Relaxed crystal structures

LiAlS2 (P41212), relaxed in r2SCAN+rVV10:
{"group": "P4_12_12", "cell": {"a": 6.358, "c": 8.014}, "sites": [["Li", "4a", 0.823, 0.823, 0], ["Al", "4a", 0.175, 0.175, 0], ["S", "8b", 0.32, 0.2923, 0.7633]]}
